Relaxed structures from a DFT study of Mn on Fe's site at the 1/2⟨111⟩ edge dislocation in Fe (Im-3m)

They can include metastable forms and reference structures, such as a clean host or a free molecule. Learned potentials proposed many of the starting structures, and made any amorphous part.

The defect in the dipole's cell (Fe413Mn, net moment 944 μB), relaxed in RPBE with the first 234 atoms held:
414
Lattice="28.8571 0 0 0.4601 24.302 -2.3368 0 0 7.0104" pbc="T T T"
Fe 3.03 15.437 -1.166
Fe 10.342 15.411 -1.198
Fe 5.468 15.49 -1.177
Fe 7.91 15.481 -1.188
Fe 2.925 19.487 -1.174
Fe 5.448 19.534 -1.18
Fe 7.968 19.529 -1.183
Fe 10.491 19.472 -1.189
Fe 26.437 23.235 -1.18
Fe 13.246 23.34 -1.177
Fe 29.063 23.362 -1.181
Fe 2.821 23.474 -1.182
Fe 5.424 23.541 -1.181
Fe 8.023 23.536 -1.177
Fe 10.628 23.46 -1.176
Fe 2.915 5.142 -0.064
Fe 28.783 9.1 -0.054
Fe 2.311 9.251 -0.061
Fe 16.358 0.844 -0.014
Fe 18.963 0.768 -0.012
Fe 21.562 0.764 -0.009
Fe 24.165 0.832 -0.008
Fe 26.78 0.944 -0.008
Fe 13.74 0.964 -0.013
Fe 0.549 1.071 -0.01
Fe 11.109 1.099 -0.01
Fe 3.186 1.189 -0.013
Fe 5.828 1.248 -0.012
Fe 8.47 1.211 -0.008
Fe 16.495 4.833 -0.001
Fe 19.018 4.776 -0.006
Fe 21.538 4.771 -0.01
Fe 24.061 4.819 -0.016
Fe 13.961 4.927 0.011
Fe 26.592 4.905 -0.027
Fe 0.289 5.014 -0.045
Fe 11.392 5.044 0.03
Fe 5.758 5.228 -0.026
Fe 8.711 5.183 0.043
Fe 11.831 9.144 0.037
Fe 9.452 9.302 0.034
Fe 4.689 9.391 -0.038
Fe 7.072 9.419 0.002
Fe 2.25 13.361 -0.005
Fe 4.665 13.447 -0.009
Fe 9.506 13.398 -0.017
Fe 7.088 13.461 -0.014
Fe 2.163 17.444 0.007
Fe 4.634 17.507 -0.006
Fe 7.11 17.518 -0.016
Fe 9.582 17.476 -0.026
Fe 28.28 21.35 -0.007
Fe 12.287 21.405 -0.013
Fe 2.012 21.458 -0.012
Fe 4.582 21.529 -0.014
Fe 7.143 21.545 -0.011
Fe 9.708 21.5 -0.01
Fe 3.989 7.301 1.024
Fe 28.095 6.998 1.107
Fe 1.65 7.131 1.064
Fe 1.472 11.263 1.141
Fe 3.871 11.389 1.146
Fe 8.722 15.464 1.146
Fe 11.333 19.443 1.145
Fe 18.134 2.784 1.157
Fe 20.696 2.759 1.159
Fe 23.259 2.795 1.161
Fe 15.561 2.864 1.159
Fe 25.834 2.881 1.157
Fe 12.964 2.98 1.162
Fe 28.434 2.996 1.153
Fe 2.218 3.128 1.152
Fe 10.323 3.118 1.163
Fe 4.911 3.227 1.159
Fe 7.631 3.224 1.157
Fe 13.311 6.99 1.209
Fe 6.277 7.383 1.156
Fe 11.085 11.263 1.173
Fe 6.279 11.443 1.156
Fe 8.687 11.389 1.167
Fe 3.842 15.461 1.167
Fe 6.282 15.494 1.156
Fe 1.239 19.433 1.169
Fe 3.766 19.508 1.161
Fe 6.288 19.538 1.156
Fe 8.808 19.515 1.152
Fe 14.122 23.295 1.16
Fe 27.313 23.277 1.156
Fe 1.079 23.402 1.155
Fe 11.499 23.423 1.161
Fe 3.69 23.502 1.155
Fe 6.29 23.548 1.157
Fe 8.89 23.518 1.16
Fe 10.902 7.126 1.251
Fe 8.564 7.299 1.29
Fe 17.228 0.813 2.323
Fe 19.829 0.758 2.326
Fe 22.429 0.78 2.329
Fe 14.614 0.921 2.323
Fe 25.035 0.866 2.329
Fe 27.654 0.986 2.328
Fe 1.427 1.114 2.326
Fe 11.988 1.054 2.325
Fe 4.066 1.218 2.324
Fe 6.708 1.246 2.328
Fe 9.35 1.18 2.329
Fe 17.337 4.809 2.334
Fe 19.858 4.768 2.329
Fe 22.378 4.782 2.325
Fe 24.903 4.844 2.318
Fe 14.808 4.893 2.343
Fe 27.439 4.939 2.305
Fe 1.152 5.053 2.284
Fe 3.833 5.187 2.271
Fe 6.786 5.226 2.34
Fe 0.723 9.148 2.278
Fe 3.103 9.303 2.28
Fe 5.483 9.419 2.311
Fe 3.054 13.396 2.331
Fe 7.895 13.448 2.322
Fe 10.309 13.363 2.319
Fe 5.472 13.461 2.327
Fe 2.986 17.47 2.34
Fe 5.46 17.516 2.328
Fe 7.935 17.51 2.319
Fe 10.404 17.451 2.306
Fe 13.153 21.365 2.323
Fe 29.146 21.389 2.329
Fe 2.87 21.486 2.324
Fe 5.436 21.541 2.324
Fe 7.997 21.536 2.327
Fe 10.565 21.472 2.327
Fe 12.255 5.003 2.36
Fe 9.629 5.136 2.378
Fe 12.627 9.095 2.37
Fe 10.243 9.249 2.376
Fe 7.866 9.39 2.351
Fe 28.905 7.039 3.431
Fe 2.44 7.182 3.382
Fe 4.756 7.35 3.377
Fe 16.42 2.832 3.494
Fe 18.988 2.769 3.494
Fe 21.55 2.764 3.497
Fe 24.116 2.819 3.496
Fe 13.833 2.939 3.498
Fe 26.697 2.917 3.492
Fe 0.451 3.039 3.488
Fe 11.209 3.071 3.5
Fe 3.111 3.171 3.49
Fe 5.817 3.244 3.495
Fe 8.532 3.199 3.496
Fe 14.125 6.951 3.536
Fe 2.27 11.309 3.478
Fe 4.673 11.418 3.485
Fe 7.082 11.437 3.497
Fe 9.487 11.352 3.507
Fe 2.22 15.408 3.512
Fe 9.533 15.44 3.479
Fe 4.654 15.479 3.5
Fe 7.096 15.491 3.49
Fe 2.083 19.462 3.503
Fe 4.607 19.524 3.496
Fe 7.127 19.537 3.492
Fe 9.649 19.496 3.487
Fe 14.999 23.25 3.496
Fe 28.189 23.32 3.493
Fe 1.951 23.44 3.492
Fe 12.372 23.383 3.498
Fe 4.557 23.525 3.493
Fe 7.157 23.547 3.496
Fe 9.758 23.492 3.498
Fe 11.698 7.077 3.571
Fe 9.333 7.237 3.621
Fe 7.034 7.377 3.561
Fe 28.29 4.976 4.635
Fe 2.024 5.096 4.615
Fe 4.773 5.219 4.62
Fe 1.518 9.198 4.612
Fe 3.895 9.351 4.624
Fe 18.096 0.787 4.66
Fe 20.696 0.757 4.663
Fe 23.297 0.803 4.665
Fe 15.487 0.881 4.66
Fe 25.907 0.903 4.666
Fe 12.864 1.009 4.661
Fe 28.53 1.028 4.664
Fe 10.23 1.141 4.664
Fe 2.307 1.154 4.661
Fe 4.947 1.239 4.66
Fe 7.589 1.234 4.666
Fe 18.177 4.79 4.668
Fe 20.698 4.767 4.664
Fe 23.219 4.798 4.66
Fe 15.652 4.861 4.676
Fe 25.747 4.873 4.651
Fe 13.11 4.964 4.69
Fe 10.52 5.088 4.71
Fe 7.771 5.216 4.704
Fe 11.036 9.196 4.713
Fe 6.278 9.429 4.661
Fe 8.66 9.35 4.698
Fe 3.859 13.425 4.666
Fe 8.701 13.426 4.658
Fe 6.28 13.466 4.662
Fe 3.81 17.491 4.672
Fe 6.285 17.52 4.662
Fe 8.759 17.496 4.652
Fe 1.152 21.425 4.664
Fe 11.425 21.441 4.663
Fe 3.726 21.51 4.661
Fe 6.29 21.546 4.662
Fe 8.852 21.521 4.665
Fe 3.219 7.24 5.703
Fe 17.278 2.805 5.83
Fe 19.842 2.76 5.832
Fe 22.404 2.776 5.834
Fe 24.974 2.848 5.832
Fe 14.699 2.899 5.833
Fe 12.089 3.024 5.836
Fe 27.563 2.955 5.827
Fe 1.332 3.083 5.825
Fe 4.009 3.205 5.829
Fe 6.725 3.243 5.831
Fe 9.43 3.163 5.835
Fe 27.28 6.96 5.791
Fe 0.853 7.084 5.754
Fe 5.519 7.377 5.761
Fe 10.287 11.309 5.845
Fe 3.07 11.352 5.816
Fe 5.476 11.437 5.826
Fe 7.885 11.418 5.837
Fe 12.502 7.032 5.894
Fe 10.112 7.178 5.942
Fe 7.797 7.349 5.946
Fe 19.915 14.883 -1.182
Fe 22.296 14.913 -1.152
Fe 17.533 15.003 -1.224
Fe 15.154 15.161 -1.227
Fe 0.607 15.337 -1.153
Fe 12.758 15.3 -1.212
Fe 18.274 19.119 -1.231
Fe 21.23 19.066 -1.159
Fe 15.594 19.26 -1.219
Fe 0.394 19.401 -1.163
Fe 13.025 19.377 -1.201
Fe 18.517 23.091 -1.182
Fe 21.159 23.055 -1.177
Fe 23.8 23.116 -1.177
Fe 15.877 23.205 -1.179
Fe 24.671 15.056 -1.127
Fe 27.058 15.207 -1.135
Fe 24.073 19.165 -1.129
Fe 26.698 19.293 -1.145
Fe 19.19 16.953 -0.124
Fe 16.876 17.127 -0.12
Fe 14.484 17.272 -0.073
Fe 19.075 8.826 -0.001
Fe 21.517 8.817 -0.013
Fe 16.643 8.894 0.009
Fe 23.954 8.871 -0.024
Fe 14.227 9.005 0.023
Fe 26.378 8.97 -0.037
Fe 19.101 12.888 -0.016
Fe 21.506 12.881 0.001
Fe 16.7 12.997 -0.025
Fe 23.914 12.956 0.004
Fe 14.306 13.139 -0.025
Fe 26.311 13.091 0.006
Fe 28.705 13.234 0.001
Fe 11.911 13.28 -0.021
Fe 28.561 17.347 0.029
Fe 12.043 17.389 -0.044
Fe 17.557 21.14 -0.014
Fe 20.262 21.056 -0.01
Fe 22.978 21.098 -0.008
Fe 25.655 21.223 -0.005
Fe 14.897 21.28 -0.015
Fe 21.465 16.907 0.068
Fe 23.762 17.068 0.114
Fe 26.131 17.223 0.065
Fe 23.176 6.816 1.149
Fe 25.644 6.891 1.133
Fe 27.935 11.12 1.145
Fe 18.336 14.953 1.119
Fe 15.95 15.11 1.108
Fe 13.556 15.256 1.12
Fe 11.149 15.378 1.135
Fe 19.214 19.082 1.12
Fe 16.465 19.216 1.113
Fe 13.875 19.34 1.13
Fe 18.226 6.81 1.169
Fe 20.7 6.786 1.16
Fe 15.76 6.883 1.184
Fe 20.705 10.843 1.159
Fe 18.285 10.883 1.163
Fe 23.125 10.886 1.156
Fe 15.874 10.982 1.168
Fe 25.536 10.986 1.15
Fe 13.477 11.117 1.172
Mn 20.707 14.875 1.16
Fe 23.078 14.954 1.2
Fe 25.465 15.11 1.209
Fe 27.861 15.253 1.195
Fe 1.414 15.374 1.179
Fe 22.219 19.08 1.199
Fe 24.963 19.21 1.204
Fe 27.553 19.33 1.185
Fe 19.398 23.068 1.155
Fe 22.039 23.065 1.161
Fe 16.757 23.162 1.156
Fe 24.679 23.152 1.159
Fe 17.653 17.068 2.203
Fe 19.889 8.816 2.332
Fe 22.331 8.829 2.32
Fe 17.452 8.866 2.342
Fe 24.764 8.9 2.309
Fe 27.182 9.01 2.294
Fe 19.906 12.88 2.317
Fe 22.311 12.89 2.334
Fe 17.498 12.954 2.315
Fe 24.712 12.999 2.343
Fe 15.102 13.09 2.311
Fe 27.108 13.14 2.342
Fe 12.71 13.235 2.315
Fe 0.648 13.279 2.335
Fe 19.948 16.907 2.255
Fe 15.287 17.228 2.25
Fe 12.86 17.353 2.285
Fe 18.455 21.102 2.324
Fe 21.171 21.056 2.326
Fe 23.876 21.134 2.33
Fe 15.778 21.233 2.322
Fe 26.535 21.268 2.332
Fe 15.03 8.964 2.354
Fe 22.224 16.954 2.445
Fe 24.54 17.125 2.436
Fe 26.935 17.267 2.388
Fe 0.523 17.382 2.358
Fe 16.743 15.056 3.445
Fe 17.356 19.169 3.446
Fe 19.051 6.795 3.503
Fe 21.526 6.79 3.493
Fe 24 6.835 3.481
Fe 16.581 6.854 3.515
Fe 26.463 6.924 3.463
Fe 21.512 10.85 3.493
Fe 16.675 10.943 3.504
Fe 19.09 10.861 3.499
Fe 23.931 10.913 3.491
Fe 26.337 11.028 3.485
Fe 14.275 11.07 3.507
Fe 11.882 11.214 3.51
Fe 28.733 11.167 3.479
Fe 19.118 14.912 3.471
Fe 21.498 14.884 3.501
Fe 23.881 15.004 3.542
Fe 14.358 15.21 3.451
Fe 26.261 15.16 3.543
Fe 11.955 15.341 3.467
Fe 28.659 15.296 3.527
Fe 20.206 19.067 3.479
Fe 23.157 19.117 3.549
Fe 14.73 19.301 3.461
Fe 25.834 19.253 3.535
Fe 12.178 19.412 3.478
Fe 28.404 19.366 3.516
Fe 17.637 23.124 3.492
Fe 20.278 23.056 3.493
Fe 22.92 23.085 3.497
Fe 25.559 23.192 3.495
Fe 18.422 17.002 4.534
Fe 25.573 8.932 4.641
Fe 27.984 9.054 4.625
Fe 15.9 13.042 4.647
Fe 13.508 13.188 4.65
Fe 16.084 17.179 4.571
Fe 13.674 17.314 4.612
Fe 11.225 17.422 4.637
Fe 18.262 8.841 4.677
Fe 20.703 8.814 4.665
Fe 23.144 8.844 4.652
Fe 15.835 8.927 4.687
Fe 13.426 9.049 4.702
Fe 18.301 12.919 4.655
Fe 20.706 12.863 4.665
Fe 23.111 12.921 4.675
Fe 25.513 13.044 4.681
Fe 27.906 13.187 4.676
Fe 1.448 13.322 4.67
Fe 11.11 13.323 4.654
Fe 20.707 16.912 4.667
Fe 27.747 17.308 4.713
Fe 1.342 17.415 4.687
Fe 19.357 21.075 4.663
Fe 22.076 21.073 4.664
Fe 16.664 21.186 4.659
Fe 24.769 21.178 4.668
Fe 14.023 21.324 4.659
Fe 27.41 21.31 4.668
Fe 22.992 17.003 4.795
Fe 25.333 17.176 4.755
Fe 17.403 6.829 5.848
Fe 19.875 6.787 5.837
Fe 22.351 6.799 5.827
Fe 24.822 6.862 5.813
Fe 19.897 10.849 5.837
Fe 17.479 10.91 5.838
Fe 22.32 10.863 5.83
Fe 24.735 10.946 5.825
Fe 15.074 11.025 5.843
Fe 27.137 11.073 5.82
Fe 0.674 11.216 5.815
Fe 12.679 11.165 5.846
Fe 14.942 6.916 5.865

The defect in the dipole's cell (Fe413Mn, net moment 942.4 μB), relaxed in RPBE with the first 234 atoms held:
414
Lattice="28.8571 0 0 0.4601 24.302 -2.3368 0 0 7.0104" pbc="T T T"
Fe 19.912 14.885 -1.191
Fe 22.296 14.915 -1.151
Fe 21.232 19.077 -1.162
Fe 18.516 23.093 -1.182
Fe 21.159 23.057 -1.178
Fe 23.8 23.116 -1.177
Fe 26.437 23.235 -1.18
Fe 29.063 23.362 -1.181
Fe 24.673 15.055 -1.128
Fe 27.058 15.206 -1.136
Fe 24.072 19.164 -1.126
Fe 26.697 19.292 -1.144
Fe 2.915 5.142 -0.064
Fe 28.783 9.1 -0.054
Fe 2.311 9.251 -0.061
Fe 19.186 16.955 -0.125
Fe 16.358 0.844 -0.014
Fe 18.963 0.768 -0.012
Fe 21.562 0.764 -0.009
Fe 24.165 0.832 -0.008
Fe 26.78 0.944 -0.008
Fe 0.549 1.071 -0.01
Fe 16.495 4.833 -0.001
Fe 19.018 4.776 -0.006
Fe 21.538 4.771 -0.01
Fe 24.061 4.819 -0.016
Fe 13.961 4.927 0.011
Fe 26.592 4.905 -0.027
Fe 0.289 5.014 -0.045
Fe 11.392 5.044 0.03
Fe 5.758 5.228 -0.026
Fe 8.711 5.183 0.043
Fe 19.075 8.824 -0.002
Fe 21.517 8.815 -0.012
Fe 16.642 8.893 0.009
Fe 23.954 8.869 -0.023
Fe 14.227 9.005 0.023
Fe 26.378 8.969 -0.037
Fe 19.1 12.886 -0.017
Fe 21.509 12.868 -0.005
Fe 23.915 12.954 0.004
Fe 26.311 13.09 0.006
Fe 20.262 21.062 -0.01
Fe 22.978 21.101 -0.009
Fe 25.655 21.223 -0.005
Fe 28.28 21.35 -0.007
Fe 21.465 16.928 0.061
Fe 23.765 17.067 0.117
Fe 26.132 17.222 0.066
Fe 3.989 7.301 1.024
Fe 23.175 6.814 1.149
Fe 25.643 6.891 1.134
Fe 28.095 6.998 1.107
Fe 1.65 7.131 1.064
Fe 27.935 11.119 1.145
Fe 19.218 19.089 1.117
Fe 18.134 2.784 1.157
Fe 20.696 2.759 1.159
Fe 23.259 2.795 1.161
Fe 15.561 2.864 1.159
Fe 25.834 2.881 1.157
Fe 12.964 2.98 1.162
Fe 28.434 2.996 1.153
Fe 2.218 3.128 1.152
Fe 10.323 3.118 1.163
Fe 4.911 3.227 1.159
Fe 7.631 3.224 1.157
Fe 18.226 6.809 1.169
Fe 20.7 6.785 1.16
Fe 15.76 6.883 1.184
Fe 13.311 6.99 1.209
Fe 6.277 7.383 1.156
Fe 20.705 10.839 1.16
Fe 18.283 10.878 1.164
Fe 23.126 10.881 1.155
Fe 25.536 10.984 1.151
Fe 20.707 14.876 1.16
Fe 23.089 14.955 1.196
Fe 25.466 15.108 1.209
Fe 27.858 15.252 1.196
Fe 22.215 19.087 1.201
Fe 24.962 19.21 1.206
Fe 27.552 19.33 1.186
Fe 19.397 23.07 1.155
Fe 22.04 23.067 1.16
Fe 24.68 23.152 1.159
Fe 27.313 23.277 1.156
Fe 10.902 7.126 1.251
Fe 8.564 7.299 1.29
Fe 17.228 0.813 2.323
Fe 19.829 0.758 2.326
Fe 22.429 0.78 2.329
Fe 14.614 0.921 2.323
Fe 25.035 0.866 2.329
Fe 27.654 0.986 2.328
Fe 1.427 1.114 2.326
Fe 17.337 4.809 2.334
Fe 19.858 4.768 2.329
Fe 22.378 4.782 2.325
Fe 24.903 4.844 2.318
Fe 14.808 4.893 2.343
Fe 27.439 4.939 2.305
Fe 1.152 5.053 2.284
Fe 3.833 5.187 2.271
Fe 6.786 5.226 2.34
Fe 19.888 8.814 2.332
Fe 22.33 8.826 2.321
Fe 17.452 8.864 2.342
Fe 24.764 8.898 2.31
Fe 27.182 9.01 2.294
Fe 0.723 9.148 2.278
Fe 3.103 9.303 2.28
Fe 19.902 12.868 2.324
Fe 22.312 12.887 2.336
Fe 24.714 12.997 2.343
Fe 27.108 13.139 2.342
Fe 19.949 16.928 2.261
Fe 18.454 21.105 2.325
Fe 21.17 21.061 2.326
Fe 23.876 21.135 2.331
Fe 26.535 21.267 2.333
Fe 12.255 5.003 2.36
Fe 9.629 5.136 2.378
Fe 15.03 8.964 2.354
Fe 22.228 16.955 2.445
Fe 24.544 17.124 2.438
Fe 26.936 17.266 2.389
Fe 28.905 7.039 3.431
Fe 2.44 7.182 3.382
Fe 4.756 7.35 3.377
Fe 16.42 2.832 3.494
Fe 18.988 2.769 3.494
Fe 21.55 2.764 3.497
Fe 24.116 2.819 3.496
Fe 13.833 2.939 3.498
Fe 26.697 2.917 3.492
Fe 0.451 3.039 3.488
Fe 11.209 3.071 3.5
Fe 3.111 3.171 3.49
Fe 5.817 3.244 3.495
Fe 8.532 3.199 3.496
Fe 19.05 6.795 3.502
Fe 21.525 6.789 3.493
Fe 23.999 6.835 3.481
Fe 16.581 6.854 3.515
Fe 26.463 6.924 3.462
Fe 14.125 6.951 3.536
Fe 21.512 10.844 3.494
Fe 16.676 10.941 3.502
Fe 19.089 10.857 3.499
Fe 23.931 10.91 3.49
Fe 26.337 11.027 3.485
Fe 28.733 11.167 3.479
Fe 19.118 14.914 3.47
Fe 21.502 14.886 3.511
Fe 23.881 15.003 3.542
Fe 26.261 15.158 3.543
Fe 20.204 19.078 3.482
Fe 23.154 19.119 3.55
Fe 25.834 19.253 3.537
Fe 17.636 23.124 3.493
Fe 20.278 23.059 3.494
Fe 22.92 23.088 3.497
Fe 25.559 23.192 3.495
Fe 28.189 23.32 3.493
Fe 11.698 7.077 3.571
Fe 9.333 7.237 3.621
Fe 7.034 7.377 3.561
Fe 28.29 4.976 4.635
Fe 2.024 5.096 4.615
Fe 4.773 5.219 4.62
Fe 25.572 8.932 4.641
Fe 27.984 9.053 4.625
Fe 1.518 9.198 4.612
Fe 18.096 0.787 4.66
Fe 20.696 0.757 4.663
Fe 23.297 0.803 4.665
Fe 15.487 0.881 4.66
Fe 25.907 0.903 4.666
Fe 28.53 1.028 4.664
Fe 2.307 1.154 4.661
Fe 18.177 4.79 4.668
Fe 20.698 4.767 4.664
Fe 23.219 4.798 4.66
Fe 15.652 4.861 4.676
Fe 25.747 4.873 4.651
Fe 13.11 4.964 4.69
Fe 10.52 5.088 4.71
Fe 7.771 5.216 4.704
Fe 18.263 8.841 4.675
Fe 20.703 8.811 4.664
Fe 23.143 8.844 4.654
Fe 15.835 8.926 4.686
Fe 18.298 12.915 4.654
Fe 20.706 12.862 4.665
Fe 23.114 12.917 4.676
Fe 25.513 13.043 4.681
Fe 27.906 13.187 4.677
Fe 20.707 16.922 4.667
Fe 19.356 21.081 4.664
Fe 22.076 21.078 4.663
Fe 24.768 21.178 4.669
Fe 27.41 21.31 4.669
Fe 22.994 17.005 4.798
Fe 25.335 17.175 4.757
Fe 3.219 7.24 5.703
Fe 17.278 2.805 5.83
Fe 19.842 2.76 5.832
Fe 22.404 2.776 5.834
Fe 24.974 2.848 5.832
Fe 14.699 2.899 5.833
Fe 12.089 3.024 5.836
Fe 27.563 2.955 5.827
Fe 1.332 3.083 5.825
Fe 4.009 3.205 5.829
Fe 6.725 3.243 5.831
Fe 9.43 3.163 5.835
Fe 17.403 6.829 5.847
Fe 19.875 6.787 5.836
Fe 22.351 6.799 5.826
Fe 24.822 6.861 5.813
Fe 27.28 6.96 5.791
Fe 0.853 7.084 5.754
Fe 5.519 7.377 5.761
Fe 19.897 10.843 5.834
Fe 17.479 10.907 5.838
Fe 22.32 10.858 5.83
Fe 24.734 10.944 5.826
Fe 27.137 11.072 5.82
Fe 0.674 11.216 5.814
Fe 14.941 6.915 5.864
Fe 12.502 7.032 5.894
Fe 10.112 7.178 5.942
Fe 7.797 7.349 5.946
Fe 17.534 15.002 -1.223
Fe 15.156 15.159 -1.225
Fe 0.604 15.336 -1.153
Fe 12.757 15.3 -1.211
Fe 3.026 15.435 -1.167
Fe 10.339 15.418 -1.2
Fe 5.466 15.489 -1.179
Fe 7.903 15.468 -1.185
Fe 18.278 19.121 -1.232
Fe 15.595 19.26 -1.218
Fe 0.392 19.401 -1.164
Fe 13.02 19.376 -1.198
Fe 2.921 19.489 -1.175
Fe 5.447 19.534 -1.182
Fe 7.964 19.545 -1.178
Fe 10.485 19.467 -1.189
Fe 15.878 23.205 -1.179
Fe 13.247 23.341 -1.177
Fe 2.82 23.474 -1.182
Fe 5.424 23.543 -1.181
Fe 8.022 23.543 -1.177
Fe 10.629 23.463 -1.177
Fe 16.873 17.126 -0.121
Fe 14.488 17.272 -0.07
Fe 13.741 0.965 -0.014
Fe 11.11 1.1 -0.011
Fe 3.185 1.191 -0.012
Fe 5.827 1.249 -0.011
Fe 8.47 1.214 -0.008
Fe 11.831 9.142 0.036
Fe 9.452 9.3 0.033
Fe 4.688 9.39 -0.038
Fe 7.072 9.417 0.003
Fe 16.699 12.994 -0.025
Fe 14.307 13.137 -0.025
Fe 28.704 13.233 0.001
Fe 11.912 13.28 -0.022
Fe 2.248 13.36 -0.005
Fe 4.662 13.444 -0.009
Fe 9.506 13.399 -0.022
Fe 7.085 13.453 -0.01
Fe 28.56 17.346 0.029
Fe 2.16 17.444 0.005
Fe 12.044 17.388 -0.04
Fe 4.635 17.507 -0.011
Fe 7.112 17.518 -0.033
Fe 9.588 17.475 -0.007
Fe 17.557 21.141 -0.015
Fe 14.897 21.279 -0.015
Fe 12.288 21.406 -0.012
Fe 2.011 21.458 -0.012
Fe 4.58 21.531 -0.014
Fe 9.71 21.5 -0.014
Fe 7.141 21.554 -0.007
Fe 1.471 11.263 1.141
Fe 3.869 11.387 1.146
Fe 18.325 14.954 1.123
Fe 15.95 15.107 1.109
Fe 13.561 15.255 1.122
Fe 11.148 15.381 1.134
Fe 8.722 15.463 1.145
Fe 16.467 19.216 1.112
Fe 13.876 19.34 1.132
Fe 11.329 19.44 1.145
Fe 15.875 10.98 1.167
Fe 13.478 11.115 1.171
Fe 11.087 11.258 1.171
Fe 6.277 11.438 1.16
Fe 8.687 11.386 1.167
Fe 1.411 15.373 1.178
Fe 3.84 15.46 1.164
Fe 6.284 15.496 1.156
Fe 1.238 19.433 1.169
Fe 3.766 19.508 1.158
Fe 6.292 19.535 1.156
Fe 8.808 19.515 1.152
Fe 16.757 23.163 1.156
Fe 14.123 23.296 1.16
Fe 1.079 23.403 1.155
Fe 11.502 23.43 1.158
Fe 3.688 23.503 1.155
Fe 8.89 23.521 1.16
Fe 6.288 23.555 1.16
Fe 17.653 17.067 2.2
Fe 11.989 1.057 2.324
Fe 4.065 1.219 2.325
Fe 6.708 1.249 2.328
Fe 9.351 1.182 2.329
Fe 5.482 9.417 2.312
Fe 17.498 12.952 2.314
Fe 15.104 13.088 2.311
Fe 12.713 13.231 2.314
Fe 0.647 13.278 2.335
Fe 3.052 13.395 2.33
Fe 7.895 13.449 2.326
Fe 10.312 13.355 2.314
Fe 5.471 13.46 2.327
Fe 15.289 17.226 2.251
Fe 12.859 17.352 2.289
Fe 2.981 17.47 2.335
Fe 5.459 17.516 2.323
Fe 7.928 17.51 2.296
Fe 10.402 17.45 2.321
Fe 15.778 21.233 2.321
Fe 13.155 21.367 2.323
Fe 29.146 21.389 2.329
Fe 2.87 21.487 2.324
Fe 5.436 21.542 2.323
Fe 7.996 21.536 2.331
Fe 10.569 21.481 2.323
Fe 12.628 9.094 2.369
Fe 10.244 9.247 2.375
Fe 7.866 9.389 2.352
Fe 0.52 17.382 2.357
Fe 16.743 15.054 3.446
Fe 17.36 19.169 3.443
Fe 14.276 11.068 3.507
Fe 11.883 11.213 3.51
Fe 2.269 11.308 3.478
Fe 9.488 11.348 3.507
Fe 4.672 11.416 3.486
Fe 7.082 11.435 3.498
Fe 14.362 15.206 3.452
Fe 11.956 15.34 3.468
Fe 28.658 15.295 3.526
Fe 2.218 15.407 3.51
Fe 9.54 15.427 3.474
Fe 4.656 15.479 3.498
Fe 7.1 15.497 3.49
Fe 14.734 19.302 3.462
Fe 12.178 19.411 3.48
Fe 28.402 19.366 3.516
Fe 2.081 19.462 3.501
Fe 4.612 19.523 3.493
Fe 7.134 19.531 3.492
Fe 9.655 19.512 3.482
Fe 14.999 23.25 3.496
Fe 1.95 23.44 3.491
Fe 12.373 23.384 3.498
Fe 4.557 23.527 3.493
Fe 7.156 23.549 3.496
Fe 9.759 23.498 3.497
Fe 18.423 17.004 4.531
Fe 3.894 9.35 4.625
Fe 15.901 13.04 4.648
Fe 13.509 13.186 4.65
Fe 16.09 17.178 4.57
Fe 13.684 17.313 4.615
Fe 11.242 17.424 4.643
Mn 8.757 17.498 4.649
Fe 12.865 1.01 4.661
Fe 10.23 1.144 4.664
Fe 4.945 1.242 4.662
Fe 7.589 1.236 4.666
Fe 13.427 9.047 4.701
Fe 11.037 9.194 4.713
Fe 8.66 9.348 4.699
Fe 6.277 9.428 4.662
Fe 1.447 13.321 4.67
Fe 11.11 13.326 4.655
Fe 3.857 13.424 4.666
Fe 8.701 13.426 4.657
Fe 6.28 13.468 4.66
Fe 27.744 17.307 4.713
Fe 1.334 17.414 4.686
Fe 3.799 17.49 4.668
Fe 6.265 17.523 4.653
Fe 16.664 21.186 4.659
Fe 14.023 21.323 4.66
Fe 1.151 21.425 4.663
Fe 11.424 21.439 4.665
Fe 3.727 21.511 4.659
Fe 6.292 21.544 4.659
Fe 8.853 21.524 4.664
Fe 15.075 11.023 5.842
Fe 12.68 11.164 5.846
Fe 10.287 11.308 5.845
Fe 3.069 11.35 5.817
Fe 5.475 11.435 5.827
Fe 7.885 11.415 5.838
